Relaxed structures: P63/mmc Hf(0001) on I4/m Nb5Se4(110)

11 cells of Hf(0001) on 4 of Nb5Se4(110), with [5-4-10] along [1-13]; the film is strained by +3.4% and −3.3% in the plane and −0.4% along its normal. The learned potential PET-MAD placed the film on the substrate, for up to three pairs of terminations. DFT then relaxed up to 6 Å on each side of the interface, with the rest of the substrate held and the rest of the film rigid, and the same atoms of each slab alone.

The interface (Hf55Nb40Se32), relaxed in r2SCAN+rVV10:
127
Lattice="5.1664 7.0034 0 -8.6107 7.0034 0 0 0 38.4" pbc="T T F"
Se -3.444 5.51 7.259
Se 0 5.51 7.259
Se 3.444 5.51 7.259
Se -1.722 12.514 7.259
Nb 0 0.494 7.688
Nb -5.166 7.498 7.688
Nb -1.722 7.498 7.688
Nb 1.723 7.498 7.688
Se -1.721 2.446 7.954
Se 1.724 2.446 7.954
Se -3.443 9.45 7.954
Se 0.002 9.45 7.954
Nb -5.165 4.702 9.203
Nb -1.721 4.702 9.203
Nb 1.723 4.702 9.203
Nb -3.443 11.705 9.203
Nb -6.888 6.944 9.672
Nb -3.443 6.944 9.672
Nb 0.001 6.944 9.672
Nb 3.445 6.944 9.672
Nb 0 2.243 10.054
Nb -5.166 9.246 10.054
Nb -1.722 9.246 10.054
Nb 1.722 9.246 10.054
Se -3.444 4.592 11.247
Se 0 4.592 11.247
Se -5.166 11.595 11.247
Se -1.722 11.596 11.247
Nb -5.166 6.522 11.871
Nb -1.722 6.522 11.871
Nb 1.722 6.522 11.871
Nb -3.444 13.525 11.871
Se -1.722 1.567 11.999
Se -6.889 8.57 11.999
Se -3.444 8.57 11.999
Se 0 8.57 11.999
Se -5.166 5.437 14.24
Se -1.722 5.437 14.24
Se 1.722 5.437 14.24
Se -3.444 12.44 14.24
Nb -6.889 7.485 14.367
Nb -3.444 7.485 14.367
Nb 0 7.485 14.367
Nb 3.444 7.485 14.367
Se 0.008 2.457 14.986
Se -5.166 9.423 15.002
Se 1.732 9.448 14.983
Se -1.734 9.455 15.01
Nb -3.423 4.811 16.212
Nb -0.05 4.799 16.192
Nb 3.491 4.774 16.242
Nb -1.743 11.823 16.195
Nb -0.024 0.069 16.527
Nb -1.713 7.095 16.546
Nb -5.166 7.051 16.612
Nb 1.705 7.067 16.577
Nb -1.72 2.316 17.003
Nb 1.714 2.329 17.001
Nb -3.453 9.35 17.03
Nb 0.041 9.37 17.007
Se 1.687 4.683 18.227
Se -1.693 4.542 18.394
Se -5.17 4.721 18.444
Nb -7.272 6.358 18.753
Nb -3.195 6.616 18.772
Nb -0.111 6.612 18.788
Nb 3.52 6.559 18.779
Se -1.675 8.769 18.866
Se 0.048 1.656 18.954
Se 1.733 8.584 19.039
Se -3.644 11.306 19.012
Se -5.325 8.227 19.086
Hf 1.358 4.143 21.019
Hf 0.998 10.34 21.124
Hf -1.441 2.023 21.193
Hf -1.569 5.259 21.173
Hf -4.41 9.695 21.185
Hf -1.824 11.568 21.226
Hf -4.471 6.472 21.276
Hf -7.229 7.784 21.281
Hf 4.028 5.799 21.42
Hf 1.163 7.118 21.381
Hf -1.721 8.232 21.396
Hf -0.459 3.638 23.584
Hf -6.292 9.426 23.623
Hf -0.394 0.508 23.744
Hf -3.354 4.857 23.652
Hf 2.117 5.478 23.733
Hf -6.215 6.159 23.718
Hf -3.585 8.068 23.74
Hf 2 8.779 23.696
Hf -0.768 10.011 23.656
Hf -0.725 6.745 23.779
Hf -3.611 11.197 23.753
Hf -1.384 2.057 26.231
Hf 1.278 3.967 26.231
Hf -1.54 5.24 26.231
Hf 3.939 5.877 26.231
Hf -4.358 6.514 26.231
Hf 1.121 7.15 26.231
Hf -7.177 7.787 26.231
Hf -1.697 8.424 26.231
Hf -4.515 9.697 26.231
Hf 0.965 10.334 26.231
Hf -1.853 11.607 26.231
Hf -0.412 0.469 28.788
Hf -0.569 3.652 28.788
Hf -3.387 4.926 28.788
Hf 2.093 5.562 28.788
Hf -6.205 6.199 28.788
Hf -0.725 6.836 28.788
Hf -3.543 8.109 28.788
Hf 1.936 8.745 28.788
Hf -6.362 9.382 28.788
Hf -0.882 10.019 28.788
Hf -3.7 11.292 28.788
Hf -1.413 2.036 31.198
Hf 1.248 3.946 31.198
Hf -1.57 5.22 31.198
Hf 3.91 5.856 31.198
Hf -4.388 6.493 31.198
Hf 1.092 7.13 31.198
Hf -7.206 7.766 31.198
Hf -1.726 8.403 31.198
Hf -4.544 9.676 31.198
Hf 0.935 10.313 31.198
Hf -1.883 11.586 31.198

The strained slab of P63/mmc Hf(0001) alone (Hf55), relaxed in r2SCAN+rVV10:
55
Lattice="5.1664 7.0034 0 -8.6107 7.0034 0 0 0 23.04" pbc="T T F"
Hf -1.319 2.09 6.585
Hf 1.342 3.999 6.585
Hf -1.475 5.276 6.587
Hf 4.004 5.911 6.587
Hf -4.295 6.546 6.584
Hf 1.185 7.183 6.585
Hf -7.112 7.821 6.586
Hf -1.632 8.457 6.586
Hf -4.451 9.73 6.586
Hf 1.029 10.367 6.586
Hf -1.788 11.641 6.585
Hf -0.327 0.495 8.958
Hf -0.484 3.678 8.957
Hf -3.301 4.952 8.957
Hf 2.177 5.587 8.957
Hf -6.12 6.224 8.957
Hf -0.639 6.862 8.959
Hf -3.459 8.134 8.957
Hf 2.022 8.771 8.957
Hf -6.276 9.409 8.958
Hf -0.797 10.045 8.958
Hf -3.614 11.318 8.957
Hf -1.309 2.116 11.519
Hf -4.127 3.39 11.519
Hf 1.353 4.027 11.519
Hf -1.465 5.3 11.519
Hf 4.014 5.937 11.519
Hf -4.283 6.573 11.519
Hf 1.196 7.21 11.519
Hf -7.102 7.847 11.519
Hf -1.622 8.483 11.519
Hf -4.44 9.757 11.519
Hf -1.778 11.666 11.519
Hf -0.337 0.528 14.076
Hf -0.494 3.712 14.076
Hf -3.312 4.985 14.076
Hf 2.168 5.622 14.076
Hf -6.13 6.258 14.076
Hf -0.65 6.895 14.076
Hf -3.469 8.168 14.076
Hf 2.011 8.805 14.076
Hf -6.287 9.442 14.076
Hf -0.807 10.078 14.076
Hf -3.625 11.352 14.076
Hf -1.338 2.096 16.486
Hf 1.323 4.006 16.486
Hf -1.495 5.279 16.486
Hf 3.985 5.916 16.486
Hf -4.313 6.552 16.486
Hf 1.167 7.189 16.486
Hf -7.131 7.826 16.486
Hf -1.651 8.462 16.486
Hf -4.469 9.736 16.486
Hf 1.01 10.372 16.486
Hf -1.808 11.646 16.486
